Relaxed surfaces of Mn3Co4Ga (I4/mmm)

Miller indices refer to the conventional cell with roughly a = 4.0 Å, c = 11.5 Å. A slab's termination, or an adsorbate's site, needn't be the most stable one. Unless it was free, the lattice is the bulk crystal's, which may come from another functional.

A (100) slab with CO added as an adsorbate (CCo40Ga10Mn30O, net moment 148.4 μB), relaxed in r2SCAN with the first 48 atoms held:
82
Lattice="8.0057 0 0 0 11.4168 0 0 0 22.2857" pbc="T T F"
Co 2.001 1.462 5.783
Co 6.004 1.462 5.783
Co 2.001 4.339 5.85
Co 6.004 4.339 5.85
Co 2.001 7.078 5.85
Co 6.004 7.078 5.85
Co 2.001 9.955 5.783
Co 6.004 9.955 5.783
Mn 0 0 5.939
Mn 4.003 0 5.939
Mn 0 2.919 5.901
Mn 4.003 2.919 5.901
Ga 0 5.708 5.921
Ga 4.003 5.708 5.921
Mn 0 8.498 5.901
Mn 4.003 8.498 5.901
Ga 2.001 0 7.895
Ga 6.004 0 7.895
Co 0 1.454 7.87
Co 4.003 1.454 7.87
Mn 2.001 2.844 7.853
Mn 6.004 2.844 7.853
Co 0 4.264 7.892
Co 4.003 4.264 7.892
Mn 2.001 5.708 7.905
Mn 6.004 5.708 7.905
Co 0 7.153 7.892
Co 4.003 7.153 7.892
Mn 2.001 8.573 7.853
Mn 6.004 8.573 7.853
Co 0 9.963 7.87
Co 4.003 9.963 7.87
Mn 0 0 9.893
Mn 4.003 0 9.893
Co 2.001 1.464 9.893
Co 6.004 1.464 9.893
Mn 0 2.863 9.893
Mn 4.003 2.863 9.893
Co 2.001 4.24 9.893
Co 6.004 4.24 9.893
Ga 0 5.708 9.893
Ga 4.003 5.708 9.893
Co 2.001 7.177 9.893
Co 6.004 7.177 9.893
Mn 0 8.553 9.893
Mn 4.003 8.553 9.893
Co 2.001 9.953 9.893
Co 6.004 9.953 9.893
Ga 1.997 0 11.873
Ga 6.007 0 11.9
Co 4.001 1.452 11.919
Co 8.001 1.458 11.89
Mn 2 2.84 11.935
Mn 6.004 2.845 11.94
Co 4 4.259 11.896
Co 8.005 4.258 11.896
Mn 1.999 5.709 11.878
Mn 6.003 5.709 11.883
Co 4 7.158 11.896
Co 8.005 7.159 11.896
Mn 2 8.577 11.935
Mn 6.004 8.572 11.94
Co 4.001 9.965 11.92
Co 8.001 9.959 11.89
Mn 7.998 0.001 13.817
Mn 4.032 0 13.867
Mn 0.004 2.894 13.902
Mn 3.996 2.905 13.893
Co 1.998 4.326 13.924
Co 6.004 4.33 13.937
Ga 0 5.709 13.863
Ga 3.999 5.709 13.865
Co 1.998 7.091 13.924
Co 6.004 7.088 13.937
Mn 0.005 8.523 13.902
Mn 3.996 8.512 13.894
Co 1.957 1.413 14.004
Co 6.018 1.453 13.992
Co 1.957 10.005 14.005
Co 6.019 9.964 13.992
C 1.498 0.003 15.282
O 1.743 0.003 16.449
